Relaxed structures: Pnma Pt3Ge2(001) on Cmcm LaRh(010)

1 cell of Pt3Ge2(001) on 6 of LaRh(010), with [010] along [100]; the film is strained by +4.8% and +0.1% in the plane and −3.5% along its normal. The learned potential PET-MAD placed the film on the substrate, for up to three pairs of terminations. DFT then relaxed up to 6 Å on each side of the interface, with the rest of the substrate held and the rest of the film rigid, and the same atoms of each slab alone.

The interface (32 Ge, 24 La, 48 Pt and 24 Rh atoms), relaxed in r2SCAN+rVV10:
128
Lattice="7.9319 0 0 0 12.2935 0 0 0 38.4" pbc="T T F"
La 1.978 1.028 7.212
La 5.944 1.028 7.212
La 1.978 5.126 7.212
La 5.944 5.126 7.212
La 1.978 9.224 7.212
La 5.944 9.224 7.212
Rh 3.954 3.072 7.785
Rh 7.92 3.072 7.785
Rh 3.954 7.17 7.785
Rh 7.92 7.17 7.785
Rh 3.954 11.267 7.785
Rh 7.92 11.267 7.785
Rh -0.001 1.025 9.791
Rh 3.966 1.025 9.791
Rh -0.001 5.122 9.791
Rh 3.966 5.122 9.791
Rh -0.001 9.22 9.791
Rh 3.966 9.22 9.791
La 1.978 3.076 10.314
La 5.944 3.076 10.314
La 1.978 7.174 10.314
La 5.944 7.174 10.314
La 1.978 11.272 10.314
La 5.944 11.272 10.314
La 7.86 1.099 12.811
La 4.012 1.105 12.888
La 0.051 5.077 12.891
La 3.9 5.106 12.856
La 4.05 9.247 12.906
La 7.806 9.22 12.94
Rh 5.973 3.215 12.951
Rh 1.983 7.125 13.487
Rh 2.002 3.059 13.625
Rh 5.904 7.161 13.582
Rh 5.915 11.32 13.569
Rh 1.913 0.277 14.363
Rh 1.983 9.813 14.565
Rh 5.92 1.845 15.18
Rh 5.623 4.716 15.184
Rh 2.232 4.862 15.68
Rh 5.878 9.147 15.772
Rh 3.292 2.269 15.929
La 7.884 6.976 15.868
La 3.825 7.196 15.895
La 7.738 11.53 15.976
La 4.052 11.587 16.099
La 0.134 2.832 16.248
Ge 1.944 9.453 16.909
La 4.736 4.327 17.598
Pt 5.277 1.384 17.767
Ge 1.513 5.131 17.965
Ge 2.574 1.523 18.116
Ge 6.05 8.21 18.098
Pt 6.144 10.684 18.358
Pt 7.875 0.673 18.545
Pt 2.165 11.371 18.546
Pt 3.738 9.055 18.551
Pt 7.39 6.209 18.683
Pt 0.531 8.778 18.7
Pt 0.955 3.07 19.486
Pt 4.904 6.81 19.91
Ge 4.314 11.155 19.942
Ge 6.279 1.862 20.002
Pt 3.847 2.741 20.013
Ge 0.135 10.904 20.025
Ge 2.323 7.673 20.064
Pt 6.351 4.287 20.174
Pt 2.496 5.269 20.153
Pt 2.271 11.424 21.498
Pt 7.818 0.671 21.615
Ge 2.252 1.665 21.551
Ge 0.373 4.833 21.566
Ge 4.471 4.844 21.627
Ge 6.306 7.974 21.575
Pt 0.711 8.928 21.578
Pt 3.874 9.025 21.588
Pt 4.734 0.615 21.695
Pt 6.263 10.537 21.743
Pt 2.322 5.289 23.085
Pt 0.816 2.868 23.234
Pt 3.836 2.875 23.237
Ge 2.327 7.794 23.242
Ge 6.292 1.862 23.269
Pt 4.766 6.782 23.284
Pt 7.816 6.778 23.281
Ge 0.525 10.954 23.255
Ge 4.127 10.959 23.258
Pt 6.293 4.354 23.414
Pt 6.292 10.496 24.761
Pt 4.766 0.635 24.887
Pt 7.815 0.63 24.883
Ge 2.327 1.644 24.935
Ge 0.524 4.81 24.917
Ge 4.127 4.815 24.919
Ge 6.292 8.005 24.902
Pt 0.816 9.014 24.941
Pt 3.835 9.021 24.943
Pt 2.321 11.434 25.094
Ge 6.309 1.841 26.524
Pt 0.818 2.837 26.542
Pt 6.292 4.357 26.46
Pt 4.771 6.798 26.546
Pt 7.796 6.784 26.492
Pt 3.856 2.834 26.592
Ge 2.311 7.789 26.568
Ge 0.247 10.969 26.631
Ge 4.423 10.976 26.599
Pt 2.321 5.274 26.697
Pt 2.344 11.43 28.118
Pt 7.757 0.603 28.244
Ge 0.227 4.837 28.178
Ge 4.423 4.836 28.196
Pt 0.853 9.042 28.245
Pt 6.279 10.493 28.244
Pt 4.816 0.642 28.321
Ge 2.305 1.591 28.313
Ge 6.317 8.024 28.31
Pt 3.832 8.988 28.307
Pt 0.735 2.939 29.633
Ge 6.355 2.019 29.747
Pt 3.947 2.896 29.715
Pt 7.859 6.723 29.694
Ge 2.264 7.631 29.735
Pt 2.305 5.177 29.822
Pt 4.679 6.759 29.773
Ge 4.218 10.972 29.785
Pt 6.306 4.477 29.966
Ge 4.229 4.807 31.347

The strained slab of Pnma Pt3Ge2(001) alone (32 Ge and 48 Pt atoms), relaxed in r2SCAN+rVV10:
80
Lattice="7.9319 0 0 0 12.2935 0 0 0 28" pbc="T T F"
Ge 0.395 10.973 6.671
Pt 6.26 10.692 8.133
Pt 7.921 0.628 8.317
Ge 0.389 4.863 8.304
Pt 0.625 9.033 8.316
Pt 2.292 11.279 8.336
Pt 4.728 0.6 8.374
Ge 2.368 1.458 8.4
Ge 6.207 8.205 8.383
Pt 3.881 9.097 8.44
Ge 6.249 1.939 9.686
Ge 2.313 7.729 9.68
Pt 3.782 2.912 9.835
Pt 4.809 6.776 9.85
Pt 0.751 2.874 9.855
Pt 6.289 4.41 9.855
Pt 7.805 6.809 9.912
Ge 0.207 10.968 9.856
Ge 4.393 11.008 9.877
Pt 2.272 5.271 9.979
Pt 2.321 11.466 11.398
Pt 7.763 0.628 11.537
Ge 2.327 1.683 11.501
Ge 0.214 4.819 11.511
Ge 4.366 4.833 11.451
Pt 0.8 9.05 11.526
Pt 3.793 9.017 11.531
Pt 4.789 0.671 11.569
Ge 6.245 8.007 11.555
Pt 6.247 10.517 11.601
Pt 2.305 5.314 13
Pt 0.798 2.893 13.149
Ge 6.274 1.887 13.183
Pt 3.818 2.9 13.152
Pt 4.749 6.807 13.199
Pt 7.798 6.803 13.195
Ge 2.309 7.819 13.156
Ge 0.507 10.979 13.169
Ge 4.109 10.984 13.172
Pt 6.275 4.379 13.329
Pt 6.274 10.521 14.675
Pt 4.749 0.66 14.802
Pt 7.797 0.654 14.797
Ge 2.309 1.668 14.85
Ge 0.507 4.835 14.831
Ge 4.109 4.84 14.834
Ge 6.274 8.029 14.817
Pt 0.798 9.039 14.855
Pt 3.817 9.046 14.858
Pt 2.303 11.458 15.009
Ge 6.291 1.866 16.439
Pt 6.274 4.382 16.375
Pt 7.778 6.809 16.407
Pt 0.801 2.862 16.456
Pt 3.838 2.859 16.506
Pt 4.753 6.823 16.46
Ge 2.293 7.814 16.482
Ge 0.23 10.993 16.545
Ge 4.405 11.001 16.513
Pt 2.304 5.299 16.612
Pt 2.326 11.455 18.033
Ge 0.21 4.862 18.093
Ge 4.406 4.861 18.111
Pt 7.74 0.628 18.158
Pt 4.798 0.666 18.236
Ge 2.287 1.616 18.228
Ge 6.299 8.048 18.224
Pt 3.814 9.013 18.222
Pt 0.835 9.066 18.16
Pt 6.261 10.518 18.159
Pt 0.717 2.963 19.548
Pt 3.929 2.921 19.63
Pt 7.841 6.748 19.609
Ge 2.246 7.656 19.65
Ge 6.337 2.044 19.661
Pt 2.288 5.202 19.736
Pt 4.661 6.784 19.688
Ge 4.201 10.997 19.7
Pt 6.289 4.502 19.881
Ge 4.211 4.832 21.262

The interface (32 Ge, 24 La, 48 Pt and 24 Rh atoms), relaxed in r2SCAN+rVV10:
128
Lattice="7.9319 0 0 0 12.2935 0 0 0 38.4" pbc="T T F"
La 1.978 1.028 7.229
La 5.944 1.028 7.229
La 1.978 5.126 7.229
La 5.944 5.126 7.229
La 1.978 9.224 7.229
La 5.944 9.224 7.229
Rh 3.954 3.072 7.802
Rh 7.92 3.072 7.802
Rh 3.954 7.17 7.802
Rh 7.92 7.17 7.802
Rh 3.954 11.267 7.802
Rh 7.92 11.267 7.802
Rh -0.001 1.025 9.807
Rh 3.966 1.025 9.807
Rh -0.001 5.122 9.807
Rh 3.966 5.122 9.807
Rh -0.001 9.22 9.807
Rh 3.966 9.22 9.807
La 1.978 3.076 10.331
La 5.944 3.076 10.331
La 1.978 7.174 10.331
La 5.944 7.174 10.331
La 1.978 11.272 10.331
La 5.944 11.272 10.331
La 7.918 9.149 12.639
La 3.949 9.298 12.641
La 3.98 1.214 13.074
La 0.017 4.93 13.083
La 3.931 4.897 13.141
La 7.895 1.247 13.155
Rh 1.94 6.975 13.273
Rh 5.911 11.483 13.276
Rh 6 6.708 13.412
Rh 2.022 11.725 13.396
Rh 1.933 3.031 14.185
Rh 5.892 3.121 14.189
Rh 5.865 9.09 14.648
Rh 1.906 9.371 14.654
La 3.834 7.276 15.623
La 7.801 11.161 15.65
La 7.851 7.043 15.95
La 3.883 11.428 15.959
Rh 6.18 1.17 16.127
Rh 2.221 4.98 16.13
Rh 1.605 1.138 16.16
Rh 5.571 5.015 16.16
Ge 1.91 9.222 17.026
Ge 5.817 9.211 17.022
La 3.885 2.573 17.084
La 7.848 3.607 17.108
Ge 7.85 0.588 18.09
Ge 3.88 5.599 18.075
Pt 1.795 7.088 18.397
Pt 5.951 7.088 18.393
Pt 7.833 9.326 18.404
Pt 1.957 11.337 18.39
Pt 5.794 11.339 18.388
Pt 3.868 9.098 18.484
Ge 3.873 0.049 19.743
Ge 7.837 6.035 19.772
Pt 2.409 4.85 19.91
Pt 5.35 4.852 19.912
Pt 1.373 1.237 19.986
Pt 6.384 1.241 19.976
Pt 3.877 2.493 20.04
Ge 1.827 9.209 20.038
Ge 5.915 9.2 20.038
Pt 7.845 3.591 20.085
Ge 3.874 6.189 21.517
Pt 3.871 8.746 21.451
Pt 5.395 11.21 21.549
Ge 1.972 3.066 21.609
Ge 5.781 3.062 21.606
Pt 1.443 7.187 21.559
Pt 6.302 7.187 21.569
Pt 2.351 11.21 21.558
Ge 7.84 12.165 21.552
Pt 7.838 9.635 21.66
Pt 7.837 3.53 23.077
Ge 3.874 0.09 23.25
Pt 1.436 1.101 23.208
Pt 6.313 1.094 23.204
Ge 7.842 6.022 23.222
Ge 2.067 9.214 23.236
Ge 5.681 9.211 23.232
Pt 2.366 5.01 23.259
Pt 5.382 5.006 23.256
Pt 3.876 2.595 23.407
Pt 7.837 9.674 24.721
Ge 6.04 3.046 24.891
Ge 1.709 3.051 24.893
Ge 3.874 6.247 24.904
Pt 1.419 7.26 24.873
Pt 6.331 7.253 24.87
Pt 2.349 11.167 24.92
Pt 5.399 11.163 24.917
Ge 7.842 12.179 24.878
Pt 3.876 8.739 25.05
Pt 3.873 2.581 26.435
Ge 3.877 0.08 26.536
Pt 1.395 1.079 26.547
Pt 6.354 1.078 26.546
Pt 2.365 5.041 26.512
Pt 5.382 5.033 26.507
Ge 7.841 6.045 26.532
Ge 1.8 9.216 26.621
Ge 5.958 9.212 26.62
Pt 7.837 3.538 26.697
Pt 3.879 8.794 28.031
Ge 2.008 3.058 28.122
Ge 5.741 3.057 28.12
Pt 1.404 7.267 28.213
Pt 6.349 7.26 28.211
Pt 7.843 9.63 28.171
Pt 2.397 11.146 28.206
Pt 5.358 11.145 28.208
Ge 3.876 6.352 28.317
Ge 7.844 12.082 28.343
Ge 3.878 0.145 29.743
Pt 1.54 1.152 29.677
Pt 6.219 1.154 29.673
Pt 2.271 4.98 29.69
Pt 5.484 4.977 29.688
Ge 7.846 5.947 29.679
Pt 7.845 3.455 29.84
Pt 3.881 2.671 29.998
Ge 1.838 3.062 31.392
Ge 5.923 3.066 31.393

The strained slab of Pnma Pt3Ge2(001) alone (32 Ge and 48 Pt atoms), relaxed in r2SCAN+rVV10:
80
Lattice="7.9319 0 0 0 12.2935 0 0 0 28" pbc="T T F"
Ge 1.934 9.211 6.624
Ge 5.803 9.211 6.624
Pt 7.834 9.534 8.098
Pt 3.869 8.897 8.232
Pt 2.207 11.127 8.341
Pt 5.53 11.127 8.341
Ge 3.868 6.385 8.433
Pt 1.534 7.308 8.358
Pt 6.203 7.308 8.359
Ge 7.834 12.088 8.409
Ge 3.868 0.198 9.627
Ge 7.835 5.921 9.675
Pt 1.404 1.119 9.892
Pt 6.333 1.118 9.893
Pt 3.868 2.665 9.908
Pt 2.369 5.023 9.873
Pt 5.368 5.023 9.873
Ge 1.791 9.229 9.918
Ge 5.945 9.228 9.918
Pt 7.834 3.474 10.048
Ge 1.975 3.066 11.429
Ge 5.761 3.065 11.427
Pt 3.867 8.731 11.375
Ge 3.868 6.22 11.533
Pt 2.396 11.172 11.533
Pt 5.339 11.17 11.532
Ge 7.835 12.193 11.532
Pt 1.396 7.271 11.556
Pt 6.34 7.27 11.557
Pt 7.834 9.703 11.584
Pt 7.831 3.54 13.015
Pt 1.429 1.112 13.146
Pt 6.307 1.104 13.142
Ge 3.868 0.1 13.187
Pt 2.36 5.02 13.196
Pt 5.376 5.016 13.194
Ge 7.836 6.033 13.159
Ge 2.061 9.224 13.173
Ge 5.675 9.221 13.17
Pt 3.87 2.605 13.345
Pt 7.83 9.685 14.659
Ge 1.703 3.061 14.831
Ge 6.033 3.056 14.828
Ge 3.868 6.258 14.842
Pt 1.412 7.27 14.811
Pt 6.324 7.263 14.807
Ge 7.835 12.189 14.815
Pt 2.343 11.177 14.858
Pt 5.392 11.173 14.854
Pt 3.869 8.75 14.988
Pt 3.866 2.591 16.373
Pt 5.375 5.043 16.445
Pt 2.358 5.051 16.449
Ge 3.871 0.09 16.474
Pt 1.389 1.089 16.484
Pt 6.347 1.088 16.484
Ge 7.835 6.056 16.47
Pt 7.831 3.549 16.635
Ge 1.793 9.226 16.559
Ge 5.952 9.223 16.558
Pt 3.872 8.804 17.969
Ge 2.001 3.068 18.059
Ge 5.734 3.067 18.058
Pt 6.342 7.271 18.149
Pt 7.836 9.64 18.108
Pt 2.391 11.157 18.144
Pt 5.352 11.155 18.145
Pt 1.397 7.277 18.151
Ge 3.869 6.362 18.255
Ge 7.838 12.092 18.281
Pt 1.533 1.162 19.615
Pt 6.212 1.164 19.61
Pt 2.265 4.99 19.627
Pt 5.477 4.987 19.626
Ge 7.839 5.957 19.616
Ge 3.871 0.155 19.681
Pt 7.838 3.466 19.778
Pt 3.875 2.682 19.935
Ge 1.831 3.072 21.329
Ge 5.916 3.077 21.33

The interface (32 Ge, 24 La, 48 Pt and 24 Rh atoms), relaxed in r2SCAN+rVV10:
128
Lattice="7.9319 0 0 0 12.2935 0 0 0 38.4" pbc="T T F"
La 1.978 1.028 7.227
La 5.944 1.028 7.227
La 1.978 5.126 7.227
La 5.944 5.126 7.227
La 1.978 9.224 7.227
La 5.944 9.224 7.227
Rh 3.954 3.072 7.8
Rh 7.92 3.072 7.8
Rh 3.954 7.17 7.8
Rh 7.92 7.17 7.8
Rh 3.954 11.267 7.8
Rh 7.92 11.267 7.8
Rh -0.001 1.025 9.806
Rh 3.966 1.025 9.806
Rh -0.001 5.122 9.806
Rh 3.966 5.122 9.806
Rh -0.001 9.22 9.806
Rh 3.966 9.22 9.806
La 1.978 3.076 10.329
La 5.944 3.076 10.329
La 1.978 7.174 10.329
La 5.944 7.174 10.329
La 1.978 11.272 10.329
La 5.944 11.272 10.329
La 7.914 0.951 12.64
La 3.95 1.1 12.636
La 3.981 5.313 13.081
La 7.899 5.346 13.143
La 0.013 9.029 13.072
La 3.927 8.996 13.147
Rh 5.902 3.281 13.28
Rh 1.944 11.063 13.266
Rh 2.027 3.523 13.401
Rh 5.99 10.808 13.396
Rh 1.932 7.131 14.183
Rh 5.897 7.226 14.181
Rh 5.867 0.881 14.648
Rh 1.895 1.156 14.652
La 7.799 2.972 15.631
La 3.829 11.381 15.638
La 7.841 11.113 15.945
La 3.874 3.205 15.96
Rh 6.188 5.271 16.115
Rh 2.213 9.075 16.131
Rh 1.61 5.236 16.159
Rh 5.566 9.115 16.157
Ge 1.843 1.024 17.023
Ge 5.869 1.017 17.021
La 3.891 6.656 17.084
La 7.854 7.689 17.101
Ge 7.832 4.665 18.076
Ge 3.876 9.679 18.085
Pt 3.859 0.907 18.399
Pt 1.957 3.144 18.388
Pt 5.765 3.143 18.396
Pt 1.802 11.186 18.389
Pt 5.932 11.19 18.389
Pt 7.825 1.138 18.485
Ge 3.86 4.162 19.76
Ge 7.831 10.146 19.755
Pt 1.371 5.367 19.938
Pt 6.372 5.364 19.945
Pt 2.404 8.978 19.944
Ge 1.941 1.019 20.037
Ge 5.784 1.011 20.037
Pt 3.87 6.612 20.045
Pt 5.336 8.983 19.952
Pt 7.835 7.706 20.071
Pt 7.83 1.471 21.451
Ge 7.834 4.012 21.515
Pt 1.441 11.302 21.541
Pt 6.29 11.3 21.548
Pt 2.343 3.032 21.578
Pt 5.384 3.03 21.568
Ge 1.954 7.17 21.605
Ge 5.779 7.168 21.605
Ge 3.864 10.327 21.556
Pt 3.864 0.584 21.658
Pt 7.829 7.641 23.062
Ge 1.701 1.017 23.234
Ge 6.031 1.012 23.231
Ge 3.866 4.213 23.245
Pt 1.41 5.226 23.213
Pt 6.322 5.219 23.21
Ge 7.833 10.145 23.218
Pt 2.341 9.133 23.26
Pt 5.39 9.129 23.257
Pt 3.868 6.706 23.391
Pt 3.867 0.554 24.737
Pt 2.341 2.986 24.864
Pt 5.389 2.981 24.859
Ge 7.833 3.995 24.912
Ge 1.701 7.166 24.896
Ge 6.031 7.161 24.893
Ge 3.866 10.356 24.879
Pt 1.409 11.373 24.92
Pt 6.322 11.366 24.917
Pt 7.827 1.491 25.07
Pt 3.864 6.687 26.436
Ge 3.868 4.18 26.515
Pt 2.365 9.148 26.505
Pt 5.365 9.139 26.5
Ge 1.966 1.031 26.622
Ge 5.771 1.028 26.623
Pt 1.397 5.189 26.552
Pt 6.334 5.187 26.551
Ge 7.833 10.148 26.553
Pt 7.829 7.646 26.703
Pt 3.869 0.599 28.146
Pt 7.833 1.434 28.059
Ge 2 7.173 28.125
Ge 5.731 7.172 28.123
Pt 2.387 2.971 28.21
Pt 5.349 2.97 28.212
Pt 1.396 11.382 28.213
Pt 6.337 11.374 28.211
Ge 7.835 3.872 28.342
Ge 3.866 10.439 28.314
Ge 3.868 4.275 29.727
Pt 1.52 5.265 29.67
Pt 6.219 5.268 29.665
Pt 2.264 9.089 29.699
Pt 5.47 9.085 29.698
Ge 7.836 10.069 29.688
Pt 7.835 7.575 29.84
Pt 3.872 6.778 30
Ge 1.826 7.168 31.393
Ge 5.915 7.171 31.393

The strained slab of Pnma Pt3Ge2(001) alone (32 Ge and 48 Pt atoms), relaxed in r2SCAN+rVV10:
80
Lattice="7.9319 0 0 0 12.2935 0 0 0 28" pbc="T T F"
Ge 1.824 1.026 6.627
Ge 5.887 1.025 6.627
Pt 3.855 0.706 8.106
Pt 7.822 1.339 8.237
Pt 2.21 2.937 8.347
Pt 5.5 2.937 8.346
Ge 7.821 3.864 8.441
Ge 3.855 10.454 8.396
Pt 1.546 11.405 8.353
Pt 6.165 11.406 8.354
Ge 7.821 10.024 9.641
Ge 3.855 4.295 9.654
Ge 1.967 1.019 9.916
Ge 5.742 1.019 9.916
Pt 1.394 5.222 9.884
Pt 6.316 5.222 9.884
Pt 3.854 6.759 9.915
Pt 2.361 9.126 9.883
Pt 5.349 9.125 9.882
Pt 7.821 7.576 10.041
Pt 7.82 1.504 11.381
Ge 1.958 7.165 11.429
Ge 5.75 7.164 11.427
Ge 7.822 4.004 11.519
Pt 1.375 11.36 11.524
Pt 6.336 11.358 11.523
Pt 3.854 0.534 11.587
Pt 2.372 2.968 11.565
Pt 5.336 2.966 11.564
Ge 3.855 10.322 11.552
Pt 7.817 7.639 13
Pt 6.31 5.217 13.149
Ge 1.689 1.015 13.172
Ge 6.019 1.01 13.169
Ge 3.854 4.212 13.183
Pt 1.398 5.224 13.152
Pt 2.329 9.131 13.199
Pt 5.378 9.127 13.195
Ge 7.821 10.143 13.156
Pt 3.856 6.704 13.329
Pt 3.855 0.552 14.675
Pt 2.329 2.984 14.802
Pt 5.377 2.979 14.797
Ge 7.822 3.993 14.85
Ge 1.689 7.164 14.834
Ge 6.019 7.159 14.831
Ge 3.854 10.354 14.817
Pt 1.397 11.371 14.858
Pt 6.31 11.364 14.855
Pt 7.815 1.49 15.008
Pt 3.852 6.685 16.374
Pt 2.353 9.146 16.443
Pt 5.354 9.138 16.438
Ge 3.856 4.178 16.453
Pt 1.385 5.187 16.49
Pt 6.322 5.185 16.489
Ge 7.821 10.146 16.492
Ge 1.954 1.029 16.56
Ge 5.759 1.026 16.561
Pt 7.817 7.644 16.641
Pt 7.821 1.432 17.997
Pt 3.857 0.597 18.084
Pt 2.376 2.969 18.148
Ge 1.988 7.171 18.063
Ge 5.719 7.17 18.061
Pt 6.325 11.372 18.149
Pt 5.337 2.968 18.15
Pt 1.384 11.38 18.151
Ge 7.823 3.87 18.28
Ge 3.854 10.437 18.252
Pt 1.508 5.263 19.608
Pt 6.207 5.266 19.603
Pt 2.252 9.087 19.637
Pt 5.458 9.083 19.636
Ge 7.824 10.068 19.626
Ge 3.856 4.273 19.665
Pt 7.823 7.573 19.778
Pt 3.86 6.776 19.938
Ge 1.814 7.166 21.331
Ge 5.903 7.169 21.331
